Relaxed structures: amorphous SiO2/HfO2 with an oxide layer of 75% Na and 25% Zr

Each slab has the added oxide between SiO2 below and HfO2 above. Learned potentials melted, quenched and relaxed it. DFT then relaxed only its middle, for up to 12 steps.

A slab (Hf24Na6O103Si24Zr2), relaxed in r2SCAN:
159
Lattice="10.5 0 0 0 10.5 0 0 0 28" pbc="T T F"
O 0.125 0.099 5.025
O 0.422 7.996 5.082
O 2.744 9.601 5.232
O 8.546 9.056 5.328
O 8.246 1.367 5.449
Si 1.164 9.407 5.49
O 7.656 3.997 5.633
O 8.871 6.288 5.592
Si 9.131 0.048 5.731
Si 9.46 7.758 5.812
O 4.395 0.877 6.181
O 6.388 6.367 6.169
O 4.925 8.612 6.246
Si 7.792 2.586 6.439
Si 7.702 5.45 6.368
Si 3.871 9.848 6.416
O 3.899 6.18 6.889
Si 5.206 7.167 6.929
O 3.931 3.467 6.993
O 6.352 2.299 7.092
O 1.158 9.436 7.102
Si 4.771 2.083 7.225
O 9.624 7.905 7.448
O 9.299 10.493 7.361
O 8.867 2.793 7.65
Si 3.706 4.853 7.825
Si 10.282 9.322 7.908
O 7.91 5.144 7.973
O 3.472 9.816 8.004
O 2.251 5.004 8.523
O 5.641 7.363 8.494
O 4.45 1.598 8.738
Si 8.786 3.986 8.761
O 4.84 4.902 9.033
O 10.166 4.763 9.065
Si 3.555 0.146 9.425
O 3.442 7.045 9.377
O 10.265 9.55 9.508
Si 1.111 5.245 9.617
Si 4.903 6.454 9.604
O 0.996 6.852 10
O 8.111 3.46 10.128
O 2.536 1.212 10.221
Na 9.176 7.431 10.198
O 2.491 9.286 10.203
Na 5.597 2.824 10.332
Si 2.388 7.721 10.379
O 4.846 10.288 10.398
O 9.057 1.116 10.878
O 1.408 4.359 10.915
Si 9.86 10.165 11.034
O 5.373 6.428 11.141
Si 8.56 2.542 11.455
O 9.037 9.033 11.738
Si 2.09 0.922 11.759
O 2.898 7.111 11.791
O 0.725 0.051 11.873
Si 4.799 10.121 12.001
O 9.784 3.317 12.21
O 7.165 2.571 12.303
Si 0.89 3.687 12.294
Si 4.421 7.07 12.358
O 1.766 2.347 12.489
O 4.92 8.6 12.494
O 3.39 0.28 12.562
O 6.146 0.263 12.606
O 1.116 4.741 13.463
Na 7.721 9.247 13.518
Si 6.652 1.52 13.582
O 4.54 6.387 13.779
O 1.854 7.414 14.14
O 7.958 1.22 14.415
O 5.301 1.838 14.404
Si 1.216 6 14.527
O 10.154 6.237 14.905
Na 0.614 9.425 14.866
Na 8.919 3.446 15.013
Na 3.943 3.618 15.215
Hf 3.641 7.482 15.314
O 8.26 8.165 15.456
O 5.311 8.868 15.51
Zr 4.182 0.34 15.637
O 7.742 5.419 15.55
O 2.34 5.509 15.615
O 2.756 9.242 15.633
O 2.731 1.647 15.691
Si 8.781 6.64 15.704
Hf 6.872 8.995 16.896
O 5.84 0.475 16.974
O 6.131 3.526 17.347
O 0.891 3.597 17.347
O 9.064 6.554 17.309
O 3.663 7.121 17.296
O 0.812 10.495 17.313
O 8.332 0.004 17.424
O 8.656 3.39 17.371
O 6.421 7.042 17.415
O 3.397 3.61 17.476
O 1.097 7.191 17.478
O 3.41 0.121 17.592
Hf 2.052 1.886 17.658
Hf 7.363 5.189 17.685
Hf 7.334 1.828 17.753
Zr 2.074 5.293 17.76
Hf 2.081 8.933 17.832
O 5.903 9.002 18.758
Hf 10.003 3.54 18.922
Hf 4.756 3.595 18.939
Hf 4.925 7.116 18.924
Hf 9.862 10.479 18.88
Hf 4.79 0.157 19.027
Hf 10.071 7.129 18.994
O 0.559 1.767 19.09
O 5.881 5.315 19.146
O 5.932 1.818 19.231
O 0.62 5.304 19.196
O 0.687 8.892 19.284
O 8.575 1.769 19.387
O 3.343 1.865 19.376
O 8.568 5.22 19.384
O 3.39 5.397 19.359
O 8.7 8.702 19.362
O 3.43 8.776 19.396
O 4.521 0.05 21.05
O 9.773 0.051 21.061
O 4.521 3.557 21.055
O 9.772 3.554 21.062
O 4.52 7.05 21.052
O 9.773 7.048 21.061
O 1.994 0.05 21.247
O 1.991 3.554 21.242
O 1.991 7.047 21.248
O 7.245 0.051 21.251
O 7.246 3.552 21.252
O 7.245 7.052 21.254
Hf 3.11 1.803 21.529
Hf 8.363 1.801 21.542
Hf 3.111 5.301 21.534
Hf 8.363 5.303 21.545
Hf 3.109 8.799 21.531
Hf 8.361 8.802 21.544
Hf 0.528 0.049 22.642
Hf 5.771 0.05 22.636
Hf 0.529 3.55 22.643
Hf 5.775 3.551 22.639
Hf 0.526 7.048 22.646
Hf 5.77 7.051 22.64
O 4.478 1.802 23.004
O 9.733 1.801 23.016
O 4.477 5.31 23.013
O 9.73 5.307 23.022
O 4.478 8.802 23.005
O 9.734 8.803 23.015
O 1.675 1.803 23.059
O 6.919 1.801 23.063
O 1.675 5.296 23.066
O 6.919 5.299 23.067
O 1.676 8.798 23.065
O 6.92 8.802 23.067

A slab (Hf24Na6O103Si24Zr2), relaxed in r2SCAN:
159
Lattice="10.5 0 0 0 10.5 0 0 0 28" pbc="T T F"
O 7.008 1.477 5.171
O 7.602 4.289 5.204
O 7.91 9.407 5.256
O 3.692 1.853 5.371
O 8.846 6.849 5.429
O 3.615 4.779 5.472
O 2.352 7.379 5.547
O 5.194 10.15 5.575
O 0.074 8.82 5.78
Si 6.789 10.482 5.815
Si 7.038 2.917 5.941
O 2.514 9.981 5.873
Si 9.007 8.393 5.982
Si 3.836 0.393 6.125
Si 3.943 3.288 6.126
Si 7.943 5.652 6.076
Si 2.973 6.073 6.294
Si 1.629 8.667 6.268
O 6.534 6.389 6.389
O 5.534 3.272 6.482
O 1.665 5.462 7.045
O 8.116 2.613 7.107
O 4.109 6.675 7.3
O 2.869 3.189 7.355
O 8.678 5.124 7.44
O 6.96 10.434 7.436
O 8.649 8.45 7.58
O 3.984 0.674 7.731
O 0.127 3.354 7.659
Si 5.672 6.67 7.72
Si 1.584 4.051 7.823
O 1.655 8.47 7.894
Si 9.042 3.619 7.955
O 6.181 8.06 8.416
Si 7.398 9.168 8.356
O 5.913 5.393 8.688
Si 4.355 1.404 9.162
O 4.694 3.031 9.403
O 1.635 4.191 9.415
Na 0.053 8.98 9.407
Na 3.126 7.995 9.477
O 8.878 3.391 9.553
Si 5.08 4.589 9.817
O 7.744 9.608 9.834
O 5.64 0.718 9.907
O 3.033 1.101 10.041
O 3.711 5.465 10.131
Si 2.134 5.116 10.614
Si 6.962 0.217 10.737
O 1.059 6.331 10.812
O 8.046 1.369 10.918
Si 8.972 2.676 11.022
O 6.131 4.565 11.061
O 8.875 5.843 11.157
Si 2.492 0.207 11.291
O 1.148 9.879 11.255
O 9.787 8.313 11.45
O 10.455 2.312 11.548
O 3.681 9.602 11.516
Si 10.139 6.761 11.693
Si 7.597 5.054 11.829
O 2.292 4.22 11.906
Na 4.568 2.335 12.062
O 8.256 3.603 12.141
O 6.552 10.108 12.149
O 4.358 7.19 12.379
O 2.304 1.313 12.479
Si 3.766 8.593 12.826
Si 0.772 1.814 12.903
O 7.002 5.897 13.014
Hf 0.367 9 13.145
O 0.056 6.886 13.245
Si 2.355 4.135 13.548
O 2.29 8.459 13.499
O 10.468 0.577 13.566
Zr 5.106 5.691 13.648
Si 6.015 10.403 13.673
O 5.701 1.478 13.799
O 3.842 3.517 13.755
O 1.092 3.119 13.851
O 4.661 9.465 13.879
O 2.526 5.64 14.09
O 6.924 9.791 14.835
Na 8.454 1.269 14.958
O 5.854 4.321 14.987
O 5.359 6.968 15.057
O 0.412 8.717 15.291
Hf 4.689 2.467 15.483
Hf 1.92 7.059 15.494
O 0.38 5.913 16.022
O 4.859 0.546 16.243
O 2.892 2.714 16.228
Hf 5.376 9.101 16.173
O 3.428 8.36 16.275
O 9.255 3.164 16.354
Hf 5.686 5.588 16.624
O 3.301 5.722 16.641
O 7.781 6.313 16.622
O 9.198 0.335 16.873
Zr 9.444 5.068 16.939
O 5.067 3.693 17.169
Hf 0.145 9.29 17.223
O 1.18 0.39 17.526
Hf 10.464 2.037 17.508
O 5.45 7.355 17.652
O 1.398 7.729 17.689
O 6.86 9.235 17.66
Hf 2.917 3.916 17.858
O 0.886 3.815 17.967
Na 3.346 0.496 18.124
Hf 3.402 7.444 18.225
O 6.734 1.797 18.274
Hf 7.908 0.258 18.449
Hf 7.5 7.244 18.457
O 6.524 5.269 18.556
O 9.154 5.852 18.83
O 9.124 8.876 18.801
O 9.302 1.84 19.027
O 3.977 2.504 19.006
Hf 5.927 3.392 18.977
O 3.614 5.515 19.051
O 3.889 9.082 19.054
Na 0.898 6.062 19.213
O 2.431 0.296 20.642
O 7.681 0.279 20.641
O 2.432 3.79 20.635
O 7.681 3.779 20.636
O 2.431 7.298 20.639
O 7.681 7.282 20.639
O 4.96 0.287 20.834
O 10.21 0.289 20.837
O 4.96 3.787 20.831
O 10.21 3.786 20.837
O 4.96 7.29 20.833
O 10.208 7.291 20.838
Hf 3.845 2.037 21.12
Hf 9.096 2.036 21.123
Hf 3.848 5.538 21.117
Hf 9.098 5.536 21.122
Hf 3.844 9.039 21.124
Hf 9.094 9.038 21.126
Hf 1.181 0.291 22.229
Hf 6.43 0.282 22.226
Hf 1.186 3.789 22.223
Hf 6.433 3.781 22.221
Hf 1.183 7.292 22.225
Hf 6.431 7.282 22.224
O 2.479 2.045 22.597
O 5.284 2.035 22.648
O 7.725 2.03 22.594
O 0.041 5.541 22.648
O 2.481 5.542 22.589
O 5.288 5.535 22.645
O 7.73 5.526 22.594
O 2.476 9.043 22.599
O 7.725 9.027 22.6
O 0.035 2.041 22.653
O 0.034 9.044 22.654
O 5.283 9.035 22.652

A slab (Hf24Na6O103Si24Zr2), relaxed in r2SCAN:
159
Lattice="10.5 0 0 0 10.5 0 0 0 29" pbc="T T F"
O 0.666 5.363 5.448
O 9.705 2.914 5.529
O 2.442 7.147 5.817
O 4.953 0.424 5.888
O 10.183 0.298 5.957
O 7.594 1.298 5.968
O 0.193 8.203 6.054
O 2.316 9.972 6.054
Si 9.18 1.547 6.306
Si 10.303 4.247 6.263
O 4.221 5.457 6.296
Si 0.956 6.766 6.271
O 5.508 2.968 6.423
O 4.506 8.368 6.516
Si 0.749 9.684 6.52
Si 6.073 1.426 6.57
O 6.653 5.391 6.561
Si 3.874 9.891 6.591
O 9.153 5.271 6.722
Si 3.725 6.947 6.753
Si 5.353 4.503 6.94
O 0.578 3.699 7.584
Si 7.882 5.614 7.566
O 9.308 1.839 7.905
O 0.909 6.389 7.87
O 6.154 0.969 8.136
O 7.91 7.113 8.217
O 0.769 9.697 8.153
O 3.804 10.355 8.155
O 3.369 6.848 8.35
Na 2.965 3.049 8.45
O 5.13 4.514 8.561
Si 10.492 2.656 8.68
O 7.689 4.542 8.788
Si 4.909 0.551 9.105
O 1.204 1.643 9.058
Si 2.011 6.292 9.056
Si 0.947 0.063 9.509
Si 6.345 4.737 9.664
O 2.329 4.81 9.709
O 4.408 1.956 9.793
Si 7.726 7.146 9.893
O 9.913 3.355 9.97
O 6.303 6.283 10.167
O 1.408 7.131 10.292
O 5.244 10.079 10.315
O 10.105 0.125 10.397
O 2.144 10.033 10.436
O 7.644 8.641 10.482
O 8.826 6.301 10.696
O 6.328 3.589 10.758
Si 5.055 2.691 11.172
Si 2.475 4.346 11.324
O 1.464 3.122 11.564
Si 10.331 3.327 11.552
O 3.937 3.758 11.57
Si 1.382 6.989 11.942
Si 5.174 10.436 11.919
Si 9.972 0.438 12.014
O 5.574 1.501 12.098
Si 7.692 8.911 12.127
Si 2.222 9.813 12.076
O 9.698 2.013 12.236
O 10.09 4.724 12.196
O 2.273 5.648 12.236
Si 9.038 6.104 12.373
O 2.226 8.256 12.465
O 8.714 10.095 12.499
O 3.675 10.352 12.476
O 10.446 7.042 12.646
O 6.191 9.389 12.556
O 0.908 0.047 12.676
O 8.021 7.532 12.834
Na 5.829 6.238 12.958
O 7.968 5.204 13.199
O 5.531 4.268 14.011
O 4.528 6.932 14.711
O 7.401 2.186 14.909
Hf 7.416 4.118 14.85
Na 0.992 3.875 15.221
O 3.183 3.046 15.297
O 6.302 9.537 15.335
O 3.186 10.189 15.251
Zr 4.303 4.91 15.487
Hf 4.52 8.748 15.528
Na 7.515 7.481 15.635
O 9.247 4.8 15.752
Na 0.915 7.233 16.008
O 9.005 0.054 16.068
O 2.397 5.533 16.088
Hf 7.084 0.695 16.176
O 6.391 5.194 16.234
Hf 3.361 1.372 16.314
O 5.196 1.317 16.851
O 4.376 8.391 17.381
O 0.798 3.46 17.548
O 7.883 3.26 17.621
O 4.316 4.412 17.565
O 8.063 8.34 17.569
O 0.63 8.838 17.584
Hf 9.547 4.59 17.718
Hf 9.397 9.848 17.833
Hf 2.355 4.888 18.044
O 2.416 1.309 18.075
O 7.494 0.549 18.22
Hf 6.267 4.653 18.235
O 0.455 6.033 18.169
O 8.117 5.692 18.612
O 9.912 0.956 19.044
O 5.79 6.38 19.104
O 2.795 6.511 19.069
Hf 1.023 2.224 19.189
Zr 1.02 7.764 19.204
Na 4.586 1.406 19.317
Hf 8.083 2.116 19.291
Hf 7.628 7.533 19.285
Hf 4.349 7.849 19.268
O 6.306 3.26 19.694
O 9.673 3.47 19.654
O 2.406 3.64 19.709
O 9.553 8.543 19.726
O 6.105 8.835 19.786
O 2.644 8.926 19.778
O 0.879 2.289 21.408
O 4.382 2.287 21.403
O 7.881 2.291 21.402
O 0.888 7.54 21.39
O 4.382 7.538 21.401
O 7.881 7.54 21.393
O 0.887 4.815 21.592
O 4.385 4.814 21.593
O 7.885 4.818 21.591
O 0.886 10.07 21.587
O 4.387 10.066 21.599
O 7.884 10.068 21.594
Hf 2.636 3.699 21.887
Hf 6.135 3.701 21.882
Hf 9.634 3.703 21.887
Hf 2.634 8.952 21.878
Hf 6.135 8.953 21.884
Hf 9.635 8.955 21.872
Hf 0.884 1.034 22.988
Hf 4.386 1.038 22.988
Hf 7.885 1.039 22.986
Hf 0.888 6.292 22.976
Hf 4.386 6.285 22.983
Hf 7.886 6.29 22.979
O 9.636 7.586 23.343
O 2.634 2.331 23.363
O 6.133 2.332 23.357
O 9.628 2.335 23.364
O 2.637 5.141 23.408
O 6.136 5.139 23.407
O 9.637 5.146 23.406
O 2.629 7.583 23.353
O 6.138 7.581 23.356
O 2.631 10.389 23.407
O 6.138 10.389 23.415
O 9.637 10.391 23.404

A slab (Hf24Na6O103Si24Zr2), relaxed in r2SCAN:
159
Lattice="10.5 0 0 0 10.5 0 0 0 29" pbc="T T F"
O 9.567 7.525 5.509
O 6.724 8.22 5.488
O 1.742 6.793 5.965
O 4.538 7.1 6.009
Si 8.147 7.855 6.277
Si 5.357 8.448 6.426
Si 0.199 6.823 6.487
O 7.968 3.675 6.658
O 10.166 5.298 6.737
Si 3.17 6.574 6.737
O 4.016 9.436 6.768
O 5.403 3.307 6.938
O 6.979 1.038 6.95
O 3.407 5.007 6.989
O 7.877 6.436 7.122
O 8.493 9.266 7.059
Si 6.842 2.643 7.286
Si 8.683 5.002 7.343
O 6.141 8.973 7.783
Si 7.304 10.127 7.771
Si 4.506 4.257 7.904
O 0.11 7.643 7.889
O 3.148 7.397 8.142
Si 3.329 9.028 8.217
O 1.824 9.548 8.466
O 5.345 5.358 8.818
O 6.963 2.756 8.896
O 3.683 3.305 8.916
O 8.854 4.557 8.916
Si 0.592 8.653 9.053
O 7.638 0.006 9.297
O 9.391 1.949 9.543
O 4.172 9.455 9.532
O 10.077 9.801 9.536
Si 8.351 3.2 9.641
Si 9.046 0.416 10.004
Si 5.223 5.762 10.38
O 0.875 7.752 10.36
Si 3.438 3.374 10.563
O 4.35 7.075 10.619
O 1.932 3.903 11.032
O 6.663 5.904 11.043
Si 4.408 8.707 10.951
O 4.413 4.559 11.117
O 8.157 3.511 11.196
O 8.922 7.044 11.212
O 3.777 1.982 11.354
O 5.938 8.95 11.448
O 9.1 0.381 11.604
Si 10.435 7.405 11.623
O 3.281 8.96 12.013
Si 7.646 6.573 12.13
O 0.764 6.141 12.277
Si 1.233 4.541 12.374
Na 3.03 6.816 12.46
Si 8.737 3.859 12.645
O 10.286 8.671 12.638
O 5.768 0.539 12.695
O 10.365 3.73 12.71
Si 4.549 1.563 12.775
Si 6.306 9.398 12.99
Si 9.368 10.05 12.98
Na 1.866 10.164 13.048
O 8.295 5.37 13.075
O 7.01 7.576 13.185
O 5.025 3.047 13.335
O 7.845 9.815 13.533
O 2.332 4.613 13.569
O 8 2.893 13.678
O 3.54 1.046 13.976
O 10.251 0.277 14.073
O 5.194 9.085 14.199
O 4.415 6.395 14.293
Zr 4.221 4.371 14.486
Si 4.644 7.817 15.08
Si 7.391 2.937 15.168
Na 7.492 6.365 15.301
O 6.47 1.644 15.4
Na 8.406 0.415 15.484
Na 1.119 1.248 15.524
O 6.341 4.177 15.555
Na 1.484 6.255 15.568
O 3.175 8.147 15.749
Zr 4.516 1.202 15.841
O 3.391 3.181 15.831
O 8.742 2.848 16.1
O 5.817 7.594 16.169
O 3.115 0.312 17.046
O 5.523 0.008 17.132
O 0.791 7.528 17.332
O 0.912 4.825 17.414
O 8.169 7.551 17.437
O 1.018 2.381 17.463
O 0.727 10.073 17.479
O 8.166 10.068 17.536
O 7.998 4.883 17.561
O 4.348 5.146 17.58
Hf 2.484 8.8 17.575
Hf 6.128 3.93 17.746
Hf 6.396 8.771 17.704
O 4.663 2.401 17.802
Hf 9.726 3.542 17.77
Hf 2.746 3.492 17.901
Hf 9.737 8.727 18.006
O 4.411 8.477 18.253
O 7.182 2.435 18.47
Hf 4.314 0.564 18.875
Hf 0.996 0.939 18.998
Hf 0.929 6.116 19.018
Hf 7.999 0.826 19.119
O 9.702 2.011 19.088
Hf 8.023 6.208 19.073
Hf 4.434 6.498 19.127
O 2.547 7.295 19.109
O 6.334 7.36 19.236
O 2.741 2.01 19.287
O 9.756 7.308 19.441
O 2.602 4.77 19.509
O 9.715 4.751 19.485
O 6.157 4.876 19.513
O 2.598 9.994 19.468
O 6.208 10.216 19.527
O 9.733 10.028 19.588
O 0.93 0.709 21.183
O 4.442 0.711 21.181
O 7.935 0.716 21.181
O 0.939 5.959 21.176
O 4.434 5.961 21.178
O 7.934 5.964 21.175
O 0.936 3.429 21.372
O 4.435 3.432 21.368
O 7.935 3.437 21.376
O 0.933 8.682 21.373
O 4.434 8.683 21.377
O 7.934 8.687 21.372
Hf 2.685 4.548 21.659
Hf 9.686 4.548 21.659
Hf 6.184 4.55 21.658
Hf 2.684 9.796 21.664
Hf 6.184 9.802 21.666
Hf 9.684 9.801 21.665
Hf 0.934 1.962 22.766
Hf 4.436 1.964 22.763
Hf 7.934 1.964 22.767
Hf 0.933 7.209 22.762
Hf 4.433 7.211 22.765
Hf 7.933 7.214 22.76
O 2.687 0.667 23.133
O 6.188 0.669 23.141
O 9.682 0.668 23.142
O 2.685 5.915 23.134
O 6.183 5.918 23.133
O 9.687 5.918 23.13
O 2.685 3.109 23.189
O 6.182 3.112 23.187
O 9.686 3.111 23.19
O 2.681 8.357 23.192
O 6.184 8.36 23.19
O 9.682 8.359 23.189

A slab (Hf24Na6O103Si24Zr2), relaxed in r2SCAN:
159
Lattice="10.5 0 0 0 10.5 0 0 0 29" pbc="T T F"
O 8.241 4.316 5.443
O 5.349 4.508 5.575
O 0.232 5.026 5.562
O 10.277 2.437 5.964
O 2.716 5.594 5.976
O 0.695 7.567 6.032
Si 9.689 3.949 6.148
O 0.072 10.287 6.211
Si 6.854 4.629 6.257
O 8.18 1.117 6.404
Si 1.188 6.043 6.379
O 2.595 9.152 6.391
Si 3.985 4.705 6.501
O 5.634 1.477 6.624
O 3.477 3.138 6.739
Si 0.996 9.025 6.699
Si 9.772 1.103 6.762
O 6.851 6.189 6.767
O 5.046 8.304 7.204
Si 7.044 1.832 7.319
Si 4.295 1.884 7.436
O 6.988 3.467 7.409
Si 3.743 9.258 7.54
Si 5.669 6.847 7.706
O 3.729 0.395 7.754
O 9.613 4.097 7.775
O 4.532 5.652 7.751
O 0.929 5.877 7.99
O 0.747 9.041 8.309
O 9.845 1.242 8.414
O 7.288 1.22 8.815
O 4.702 2.615 8.821
Si 10.188 5.199 8.814
O 3.22 8.6 8.933
O 8.946 6.193 9.098
O 6.398 7.083 9.132
Si 8.699 1.263 9.602
Si 1.695 8.97 9.597
Si 7.708 6.555 10.031
O 2.592 3.022 10.139
O 0.345 4.464 10.085
Si 4.105 2.426 10.32
O 8.487 2.644 10.45
O 1.235 7.733 10.475
O 1.608 10.315 10.489
O 8.896 10.416 10.499
O 4.355 0.869 10.716
Si 1.751 4.193 10.874
O 7.507 5.194 10.913
O 8.039 7.84 10.925
Na 4.43 7.878 10.874
O 2.458 5.623 11.098
O 6.508 9.93 11.227
Si 8.022 9.389 11.437
O 4.772 3.308 11.506
Si 8.124 3.796 11.55
Si 1.673 6.911 11.814
Si 5.2 0.134 11.917
Si 1.248 0.283 12.033
O 0.13 1.472 12.024
O 1.501 3.678 12.386
O 9.472 3.911 12.404
O 2.855 7.594 12.643
O 7.062 3.369 12.677
O 0.359 6.664 12.696
O 4.505 9.427 12.662
Si 0.154 2.894 12.844
O 2.551 0.663 12.883
Si 5.534 2.892 12.906
O 0.783 9.448 12.882
O 5.704 1.269 12.955
O 8.546 9.308 12.958
Na 5.045 6.849 13.83
Hf 2.744 9.333 13.895
Zr 10.02 8.137 13.973
Na 7.851 0.731 14.15
O 4.893 3.446 14.24
Na 1.501 5.101 14.31
O 0.198 2.755 14.402
O 8.96 6.577 14.744
O 1.386 7.355 15.145
O 4.125 8.43 15.077
O 3.501 5.58 15.283
O 6.699 5.328 15.487
O 1.906 10.164 15.54
O 6.835 7.9 15.592
O 6.316 0.553 15.842
Si 7.698 6.547 15.785
O 9.304 0.899 15.939
Zr 4.967 4.489 16.04
O 9.951 8.697 15.954
Na 2.949 1.701 16.136
Hf 10.065 2.929 16.312
O 0.23 4.844 16.279
Hf 5.633 9.295 16.339
Hf 3.107 7.227 16.461
Hf 0.051 6.744 16.666
Hf 0.378 10.41 16.919
O 8.251 2.974 17.034
O 0.923 1.853 17.209
O 8.485 6.439 17.248
Hf 7.699 1.058 17.334
O 4.551 2.984 17.298
O 4.62 6.158 17.4
O 3.953 8.97 17.49
O 1.642 6.836 17.791
O 6.665 9.602 17.96
O 9.093 10.389 18.432
O 1.421 9.762 18.519
O 6.737 1.666 18.954
O 6.518 4.65 19.052
Hf 5.115 2.638 19.19
Hf 8.185 5.751 19.273
Hf 5.078 6.117 19.333
Hf 3.165 9.579 19.269
O 6.7 7.337 19.405
Hf 7.909 9.044 19.399
O 4.09 0.849 19.673
Na 1.39 5.292 19.683
O 9.268 7.644 19.712
O 4.105 4.366 19.831
O 9.565 4.535 19.789
O 3.965 7.776 19.849
O 2.753 2.542 21.441
O 8.002 2.535 21.441
O 2.752 6.037 21.441
O 8.001 6.039 21.441
O 2.751 9.536 21.439
O 8.001 9.538 21.442
O 0.032 2.537 21.637
O 5.28 2.537 21.639
O 0.03 6.033 21.637
O 5.28 6.038 21.636
O 0.028 9.535 21.637
O 5.281 9.538 21.637
Hf 4.169 0.786 21.922
Hf 9.417 0.787 21.923
Hf 4.167 4.288 21.924
Hf 9.417 4.284 21.924
Hf 4.167 7.788 21.923
Hf 9.416 7.784 21.923
Hf 1.505 2.536 23.027
Hf 6.754 2.536 23.028
Hf 1.504 6.034 23.027
Hf 6.753 6.037 23.026
Hf 1.503 9.535 23.024
Hf 6.755 9.537 23.028
O 0.359 0.786 23.45
O 2.801 0.788 23.392
O 8.051 0.79 23.399
O 2.8 4.29 23.399
O 8.048 4.287 23.396
O 0.36 7.785 23.447
O 2.801 7.786 23.398
O 5.61 7.789 23.45
O 8.052 7.787 23.399
O 5.609 0.786 23.453
O 0.357 4.285 23.453
O 5.607 4.288 23.451

A slab (Hf24Na6O103Si24Zr2), relaxed in r2SCAN:
159
Lattice="10.5 0 0 0 10.5 0 0 0 28" pbc="T T F"
O 6.974 1.133 5.021
O 1.548 0.157 5.245
O 4.211 0.313 5.201
O 9.504 0.503 5.211
O 8.792 3.213 5.21
Si 8.408 1.641 5.609
O 10.424 8.464 5.738
Si 5.689 0.572 5.871
Si 2.854 0.858 5.917
O 9.564 5.928 5.859
Si 0.152 10.073 5.904
O 3.076 2.492 5.992
O 7.142 5.053 6.137
Si 8.686 4.574 6.156
O 6.045 9.573 6.365
Si 9.586 7.378 6.636
O 8.088 7.968 6.735
O 4.683 4.481 6.754
O 5.433 1.809 6.908
Si 4.251 2.934 7.053
O 8.391 1.663 7.244
Si 5.97 5.375 7.201
O 5.741 6.997 7.28
Si 6.633 8.383 7.278
O 2.651 0.529 7.527
O 0.215 10.229 7.54
O 0.504 2.255 7.582
O 9.149 4.119 7.649
Si 9.465 2.589 8.046
Si 1.196 0.878 8.161
O 10.138 7.206 8.169
O 2.597 5.189 8.497
O 3.826 2.789 8.593
O 6.43 4.784 8.637
Na 0.455 5.128 8.729
O 6.766 9.087 8.72
Na 4.287 0.726 9.367
Si 2.899 3.987 9.422
O 9.573 2.472 9.65
Si 10.403 7.789 9.719
O 1.2 0.858 9.75
O 1.48 3.361 10.009
O 1.4 8.414 9.972
O 7.732 0.575 10.067
O 9.136 8.791 10.086
Si 7.615 9.46 10.063
Si 6.714 4.685 10.221
O 8.153 5.378 10.357
Si 0.487 2.186 10.484
O 6.705 3.105 10.61
O 10.393 6.457 10.649
O 3.99 9.375 10.695
O 3.646 4.244 10.844
O 5.714 5.649 11.072
Si 2.655 8.441 11.108
Si 7.075 1.614 11.202
O 3.284 6.929 11.235
O 6.643 9.029 11.301
O 5.569 0.889 11.376
Si 9.242 5.643 11.528
Si 4.162 5.598 11.568
Si 5.242 9.804 11.752
O 0.321 1.783 11.988
O 9.665 4.259 12.149
Na 10.396 10.055 12.338
O 8.05 1.649 12.443
O 2.019 9.189 12.385
O 8.652 6.656 12.623
O 4.13 5.252 13.154
O 4.812 9.567 13.248
Hf 9.634 2.699 13.49
Na 2.943 3.158 13.863
O 9.201 8.812 13.931
Si 9.126 7.188 14.097
O 3.169 7.506 14.109
O 0.706 3.653 14.325
Zr 2.836 9.424 14.307
Si 3.733 6.098 14.537
O 10.411 1.192 14.628
O 10.457 6.453 14.623
O 8.005 2.997 14.788
Na 6.475 9.278 14.832
Na 6.811 4.928 14.898
O 5.629 1.433 15.02
O 3.089 0.937 15.089
O 7.941 6.853 15.147
O 1.171 9.61 15.234
O 2.672 5.216 15.331
O 5.072 6.203 15.423
Hf 9.668 10.02 15.494
Si 7.094 1.895 15.569
O 7.895 0.493 15.769
Zr 0.742 4.988 15.803
Hf 1.358 1.466 16.255
Hf 4.424 1.496 16.71
O 2.984 2.929 16.78
O 0.155 3.075 16.752
O 3.528 8.24 16.809
O 9.551 8.5 16.846
O 6.419 2.659 16.919
O 6.566 8.24 17.03
O 9.549 5.414 17.23
Hf 8.285 6.934 17.165
O 0.005 0.369 17.277
Hf 4.992 6.915 17.328
O 2.655 0.516 17.59
O 6.798 5.63 17.61
O 5.114 0.059 17.932
O 1.427 5.116 17.924
O 4.466 5.274 18.371
Hf 3.101 9.294 18.437
Hf 6.388 3.906 18.544
Hf 10.17 3.906 18.488
Hf 2.928 3.978 18.538
Hf 6.636 9.51 18.63
Hf 9.907 9.486 18.599
O 8.23 0.08 18.756
O 4.728 2.754 18.986
O 8.27 3.251 18.999
O 8.325 7.962 19.04
O 1.29 8.571 18.971
O 1.286 2.808 19.141
O 4.824 8.137 19.08
O 3.024 4.069 20.698
O 6.535 4.066 20.7
O 10.032 4.068 20.701
O 3.027 9.316 20.693
O 6.536 9.316 20.694
O 10.03 9.317 20.694
O 3.026 1.539 20.892
O 6.532 1.539 20.89
O 10.028 1.54 20.895
O 3.03 6.788 20.893
O 6.528 6.787 20.889
O 10.027 6.787 20.893
Hf 1.278 2.655 21.184
Hf 4.779 2.653 21.177
Hf 8.28 2.657 21.182
Hf 1.278 7.902 21.175
Hf 4.78 7.903 21.178
Hf 8.279 7.905 21.175
Hf 3.027 0.064 22.279
Hf 6.531 0.068 22.279
Hf 10.028 0.065 22.281
Hf 3.027 5.317 22.284
Hf 6.528 5.319 22.283
Hf 10.028 5.317 22.286
O 4.775 4.022 22.648
O 1.281 9.268 22.649
O 4.78 9.271 22.648
O 1.277 1.21 22.71
O 4.779 1.212 22.702
O 8.278 1.214 22.709
O 1.28 4.021 22.66
O 8.283 4.022 22.659
O 1.277 6.464 22.707
O 4.78 6.465 22.71
O 8.275 6.466 22.707
O 8.282 9.271 22.651
